Relaxed structures: Pm-3n V3Sn(100) on F-43m BN(100)

1 cell of V3Sn(100) on 4 of BN(100), with [010] along [01-1]; the film is strained by +3.6% and +3.6% in the plane and −2.8% along its normal. The learned potential PET-MAD placed the film on the substrate, for up to three pairs of terminations. DFT then relaxed up to 6 Å on each side of the interface, with the rest of the substrate held and the rest of the film rigid, and the same atoms of each slab alone.

The interface (32 B, 32 N, 5 Sn and 15 V atoms), relaxed in r2SCAN+rVV10:
84
Lattice="0 5.1061 0 -5.1061 0 0 0 0 40.32" pbc="T T F"
B -0.003 0.002 7.447
B -2.556 2.555 7.447
N -2.554 1.286 7.828
N -0.001 1.27 7.831
N -2.554 3.823 7.831
N -0.001 3.839 7.828
B -3.83 1.277 8.735
B -1.276 1.277 8.736
B -3.829 3.831 8.736
B -1.277 3.83 8.735
N -3.817 0 9.643
N -1.289 0 9.642
N -3.842 2.553 9.642
N -1.264 2.553 9.643
B -2.552 0.001 10.55
B 0 0 10.549
B -5.105 2.554 10.55
B -2.553 2.553 10.549
N -2.553 1.276 11.439
N 0 1.276 11.439
N -2.553 3.83 11.439
N 0 3.83 11.439
B -3.83 1.276 12.342
B -1.276 1.276 12.342
B -3.83 3.83 12.342
B -1.276 3.83 12.342
N -3.83 0 13.244
N -1.276 0 13.244
N -3.83 2.553 13.244
N -1.276 2.553 13.244
B -2.553 0 14.147
B 0 0 14.147
B -2.553 2.553 14.147
B 0 2.553 14.147
N -2.553 1.276 15.05
N 0 1.276 15.05
N -2.553 3.83 15.05
N 0 3.83 15.05
B -3.83 1.276 15.952
B -1.276 1.276 15.952
B -3.83 3.83 15.952
B -1.276 3.83 15.952
N -3.83 0 16.855
N -1.276 0 16.855
N -3.83 2.553 16.855
N -1.276 2.553 16.855
B -2.553 2.552 17.751
B 0 2.552 17.757
B -2.553 5.104 17.758
B 0 5.103 17.76
N -2.554 1.286 18.65
N 0 1.272 18.653
N -2.553 3.814 18.658
N 0 3.827 18.665
B -3.825 1.296 19.557
B -1.282 1.296 19.555
B -3.819 3.804 19.573
B -1.287 3.803 19.572
N -3.793 0.003 20.431
N -1.314 0.002 20.428
N -3.853 2.539 20.485
N -1.254 2.539 20.485
B -2.552 0.061 21.139
B -0.001 2.514 21.157
V -0.004 0.005 21.978
V -3.923 2.274 22.886
V -1.188 2.272 22.883
Sn -2.555 4.781 23.33
V -0.001 4.979 24.38
V -2.558 1.189 25.533
Sn -0.005 2.401 25.465
V -2.557 3.565 25.686
V -0.004 4.948 26.691
V -3.769 2.476 27.921
V -1.347 2.476 27.921
Sn -2.557 5.029 27.921
V -0.004 5.029 29.183
V -2.567 1.199 30.323
Sn -0.014 2.475 30.292
V -2.567 3.758 30.328
V -0.01 5.029 31.479
V -3.539 2.492 32.494
V -1.588 2.495 32.5
Sn -2.565 5.045 32.94

The strained slab of Pm-3n V3Sn(100) alone (5 Sn and 15 V atoms), relaxed in r2SCAN+rVV10:
20
Lattice="0 5.1061 0 -5.1061 0 0 0 0 24" pbc="T T F"
V -0.008 0.066 6.564
Sn -2.561 4.506 7.326
V -3.842 1.991 7.668
V -1.28 1.991 7.669
V -0.007 4.775 8.655
V -2.56 0.961 9.776
Sn -0.007 2.177 10.009
V -2.56 3.372 9.98
V -0.007 4.711 11.163
V -3.772 2.321 12.317
V -1.35 2.321 12.316
Sn -2.559 4.874 12.317
V -0.006 4.874 13.579
V -2.569 1.044 14.719
Sn -0.016 2.32 14.687
V -2.57 3.603 14.724
V -0.012 4.874 15.875
V -3.541 2.337 16.89
V -1.59 2.34 16.895
Sn -2.567 4.89 17.336

The interface (32 B, 32 N, 5 Sn and 15 V atoms), relaxed in r2SCAN+rVV10:
84
Lattice="0 5.1061 0 -5.1061 0 0 0 0 40.32" pbc="T T F"
N -2.555 1.281 7.135
N -0.002 3.834 7.135
B -3.549 1.277 8.088
B -1.563 1.278 8.089
B -4.116 3.831 8.089
B -0.996 3.83 8.088
N -3.83 0 8.914
N -1.278 0 8.914
N -3.831 2.553 8.914
N -1.277 2.553 8.914
B 0 0.021 9.838
B 0 2.533 9.838
B -2.553 2.574 9.838
B -2.553 5.086 9.838
N -2.554 1.277 10.719
N -0.001 1.276 10.728
N -2.554 3.829 10.728
N -0.001 3.83 10.719
B -3.83 1.276 11.628
B -1.276 1.276 11.628
B -3.83 3.83 11.628
B -1.276 3.83 11.628
N -3.83 0 12.531
N -1.276 0 12.531
N -3.83 2.553 12.531
N -1.276 2.553 12.531
B -2.553 0 13.433
B 0 0 13.433
B -2.553 2.553 13.433
B 0 2.553 13.433
N -2.553 1.276 14.336
N 0 1.276 14.336
N -2.553 3.83 14.336
N 0 3.83 14.336
B -3.83 1.276 15.238
B -1.276 1.276 15.238
B -3.83 3.83 15.238
B -1.276 3.83 15.238
N -3.83 0 16.141
N -1.276 0 16.141
N -3.83 2.553 16.141
N -1.276 2.553 16.141
B -2.553 0 17.044
B 0 0 17.044
B -2.553 2.553 17.044
B 0 2.553 17.044
N -5.105 1.273 17.946
N -2.551 1.272 17.944
N -2.554 3.833 17.947
N -0.002 3.834 17.944
B -3.823 1.283 18.848
B -1.278 1.276 18.844
B -3.835 3.824 18.848
B -1.274 3.83 18.844
N -3.829 2.553 19.729
N -1.276 2.553 19.738
N -3.829 0 19.775
N -1.276 0 19.769
B -5.104 0.114 20.631
B -0.032 2.495 20.624
B -2.521 2.61 20.624
B -2.554 4.992 20.632
N -0.041 1.275 21.528
N -2.511 3.83 21.528
V -3.83 2.552 22.433
V -1.287 1.477 23.115
V -1.265 3.627 23.115
Sn -3.828 5.104 23.649
V -3.825 2.549 24.692
Sn -1.273 2.554 25.796
V -0.057 0.009 25.972
V -2.488 5.098 25.969
V -3.827 2.553 27.08
Sn -3.822 0 28.281
V -1.27 1.212 28.281
V -1.27 3.896 28.281
V -3.822 2.553 29.543
V -5.098 0.01 30.683
V -2.551 0.01 30.688
Sn -1.268 2.563 30.652
V -3.822 2.559 31.839
V -1.286 0.982 32.854
V -1.288 4.136 32.86
Sn -3.839 0.007 33.3

The interface (32 B, 32 N, 5 Sn and 15 V atoms), relaxed in r2SCAN+rVV10:
84
Lattice="0 5.1061 0 -5.1061 0 0 0 0 40.32" pbc="T T F"
N -2.555 1.281 7.215
N -0.002 3.834 7.215
B -3.549 1.277 8.168
B -1.563 1.278 8.168
B -4.116 3.831 8.168
B -0.996 3.83 8.168
N -3.83 0 8.993
N -1.278 0 8.993
N -3.831 2.553 8.993
N -1.277 2.553 8.993
B 0 0.021 9.917
B 0 2.533 9.918
B -2.553 2.574 9.917
B -2.553 5.086 9.918
N -2.554 1.277 10.798
N -0.001 1.276 10.808
N -2.554 3.829 10.808
N -0.001 3.83 10.798
B -3.83 1.276 11.707
B -1.276 1.276 11.707
B -3.83 3.83 11.707
B -1.276 3.83 11.707
N -3.83 0 12.61
N -1.276 0 12.61
N -3.83 2.553 12.61
N -1.276 2.553 12.61
B -2.553 0 13.513
B 0 0 13.513
B -2.553 2.553 13.513
B 0 2.553 13.513
N -2.553 1.276 14.415
N 0 1.276 14.415
N -2.553 3.83 14.415
N 0 3.83 14.415
B -3.83 1.276 15.318
B -1.276 1.276 15.318
B -3.83 3.83 15.318
B -1.276 3.83 15.318
N -3.83 0 16.221
N -1.276 0 16.221
N -3.83 2.553 16.221
N -1.276 2.553 16.221
B -2.553 0 17.123
B 0 0 17.123
B -2.553 2.553 17.123
B 0 2.553 17.123
N -5.101 1.277 18.019
N -2.559 1.276 18.022
N -5.098 3.829 18.023
N -2.557 3.829 18.039
B -3.833 1.277 18.936
B -1.276 1.277 18.898
B -1.258 3.829 18.914
B -3.844 3.829 18.952
N -1.263 0.01 19.797
N -1.264 2.542 19.797
N -3.841 0.016 19.871
N -3.841 2.536 19.873
B -0.037 0.149 20.734
B -0.038 2.408 20.739
B -2.519 2.618 20.678
B -2.52 5.041 20.676
N -2.491 3.831 21.532
N -0.109 1.273 21.726
V -1.531 0.047 22.742
V -1.503 2.536 22.739
Sn -4.164 3.834 22.923
V -4.263 1.281 23.694
Sn -1.695 1.296 25.144
V -0.522 3.849 25.148
V -2.85 3.851 25.233
V -4.241 1.29 26.312
V -1.71 2.633 27.527
Sn -4.264 3.844 27.528
V -1.712 5.056 27.527
V -4.251 1.292 28.711
Sn -1.697 1.292 29.827
V -2.901 3.845 29.971
V -0.498 3.845 29.982
V -4.248 1.283 31.181
V -1.695 0.003 32.142
V -1.693 2.566 32.152
Sn -4.245 3.839 32.464
V -4.256 1.287 33.181

The strained slab of Pm-3n V3Sn(100) alone (5 Sn and 15 V atoms), relaxed in r2SCAN+rVV10:
20
Lattice="0 5.1061 0 -5.1061 0 0 0 0 24" pbc="T T F"
Sn -4.213 3.834 6.626
V -1.66 2.829 7.117
V -1.66 4.841 7.118
V -4.226 1.28 8.053
V -2.95 3.837 9.231
V -0.39 3.837 9.221
Sn -1.672 1.283 9.336
V -4.223 1.282 10.449
V -1.68 2.625 11.682
Sn -4.235 3.835 11.682
V -1.682 5.047 11.682
V -4.222 1.284 12.865
Sn -1.667 1.284 13.982
V -2.871 3.836 14.126
V -0.469 3.837 14.136
V -4.218 1.275 15.335
V -1.663 2.558 16.307
V -1.665 5.101 16.297
Sn -4.216 3.831 16.618
V -4.227 1.279 17.335
